Relaxed crystal structures

Sc3Zn3N (Fd-3m), relaxed in r2SCAN+rVV10:
{"group": "Fd-3m", "origin": 2, "cell": {"a": 11.958}, "sites": [["Sc", "48f", 0.4383, 0.125, 0.125], ["Zn", "16c", 0, 0, 0], ["Zn", "32e", 0.2047, 0.2047, 0.2047], ["N", "16d", 0.5, 0.5, 0.5]]}

Nb3Cr3N (Fd-3m), relaxed in r2SCAN+rVV10:
{"group": "Fd-3m", "origin": 2, "cell": {"a": 11.432}, "sites": [["Nb", "48f", 0.4325, 0.125, 0.125], ["Cr", "16c", 0, 0, 0], ["Cr", "32e", 0.2039, 0.2039, 0.2039], ["N", "16d", 0.5, 0.5, 0.5]]}

Nb3Cr3N (Fd-3m), relaxed in PBEsol:
{"group": "Fd-3m", "origin": 2, "cell": {"a": 11.355}, "sites": [["Nb", "48f", 0.432, 0.125, 0.125], ["Cr", "16c", 0, 0, 0], ["Cr", "32e", 0.2031, 0.2031, 0.2031], ["N", "16d", 0.5, 0.5, 0.5]]}

Ti3Zn3N (Fd-3m), relaxed in r2SCAN+rVV10:
{"group": "Fd-3m", "origin": 2, "cell": {"a": 11.365}, "sites": [["Ti", "48f", 0.4441, 0.125, 0.125], ["Zn", "16c", 0, 0, 0], ["Zn", "32e", 0.2089, 0.2089, 0.2089], ["N", "16d", 0.5, 0.5, 0.5]]}

Nb3Zn3N (Fd-3m), relaxed in r2SCAN+rVV10:
{"group": "Fd-3m", "origin": 2, "cell": {"a": 11.587}, "sites": [["Nb", "48f", 0.4426, 0.125, 0.125], ["Zn", "16c", 0, 0, 0], ["Zn", "32e", 0.2067, 0.2067, 0.2067], ["N", "16d", 0.5, 0.5, 0.5]]}

Mo3Ni3N (Fd-3m), relaxed in r2SCAN+rVV10:
{"group": "Fd-3m", "origin": 2, "cell": {"a": 10.925}, "sites": [["Mo", "48f", 0.4198, 0.125, 0.125], ["Ni", "16c", 0, 0, 0], ["Ni", "32e", 0.2096, 0.2096, 0.2096], ["N", "16d", 0.5, 0.5, 0.5]]}

Mg3Zr3N (Fd-3m), relaxed in r2SCAN+rVV10:
{"group": "Fd-3m", "origin": 2, "cell": {"a": 12.756}, "sites": [["Mg", "16c", 0, 0, 0], ["Mg", "32e", 0.2099, 0.2099, 0.2099], ["Zr", "48f", 0.4492, 0.125, 0.125], ["N", "16d", 0.5, 0.5, 0.5]]}

Zr3Zn3N (Fd-3m), relaxed in r2SCAN+rVV10:
{"group": "Fd-3m", "origin": 2, "cell": {"a": 12.043}, "sites": [["Zr", "48f", 0.4373, 0.125, 0.125], ["Zn", "16c", 0, 0, 0], ["Zn", "32e", 0.205, 0.205, 0.205], ["N", "16d", 0.5, 0.5, 0.5]]}

Hf3Zn3N (Fd-3m), relaxed in r2SCAN+rVV10:
{"group": "Fd-3m", "origin": 2, "cell": {"a": 11.9}, "sites": [["Hf", "48f", 0.4381, 0.125, 0.125], ["Zn", "16c", 0, 0, 0], ["Zn", "32e", 0.2064, 0.2064, 0.2064], ["N", "16d", 0.5, 0.5, 0.5]]}

Hf3V3N (Fd-3m), relaxed in r2SCAN+rVV10:
{"group": "Fd-3m", "origin": 2, "cell": {"a": 11.989}, "sites": [["Hf", "48f", 0.4383, 0.125, 0.125], ["V", "16c", 0, 0, 0], ["V", "32e", 0.2029, 0.2029, 0.2029], ["N", "16d", 0.5, 0.5, 0.5]]}

Hf3V3N (Fd-3m), no spin, relaxed in r2SCAN+rVV10:
{"group": "Fd-3m", "origin": 2, "cell": {"a": 11.952}, "sites": [["Hf", "48f", 0.4372, 0.125, 0.125], ["V", "16c", 0, 0, 0], ["V", "32e", 0.2031, 0.2031, 0.2031], ["N", "16d", 0.5, 0.5, 0.5]]}

Nb3Fe3N (Fd-3m), relaxed in r2SCAN+rVV10:
{"group": "Fd-3m", "origin": 2, "cell": {"a": 11.412}, "sites": [["Nb", "48f", 0.4345, 0.125, 0.125], ["Fe", "16c", 0, 0, 0], ["Fe", "32e", 0.2048, 0.2048, 0.2048], ["N", "16d", 0.5, 0.5, 0.5]]}

Ta3Cr3N (Fd-3m), relaxed in r2SCAN+rVV10:
{"group": "Fd-3m", "origin": 2, "cell": {"a": 11.378}, "sites": [["Ta", "48f", 0.432, 0.125, 0.125], ["Cr", "16c", 0, 0, 0], ["Cr", "32e", 0.2042, 0.2042, 0.2042], ["N", "16d", 0.5, 0.5, 0.5]]}

Mo3Co3N (Fd-3m), relaxed in r2SCAN+rVV10:
{"group": "Fd-3m", "origin": 2, "cell": {"a": 10.98}, "sites": [["Mo", "48f", 0.4278, 0.125, 0.125], ["Co", "16c", 0, 0, 0], ["Co", "32e", 0.2052, 0.2052, 0.2052], ["N", "16d", 0.5, 0.5, 0.5]]}

Zr3Cd3N (Fd-3m), relaxed in r2SCAN+rVV10:
{"group": "Fd-3m", "origin": 2, "cell": {"a": 12.676}, "sites": [["Zr", "48f", 0.4471, 0.125, 0.125], ["Cd", "16c", 0, 0, 0], ["Cd", "32e", 0.2108, 0.2108, 0.2108], ["N", "16d", 0.5, 0.5, 0.5]]}
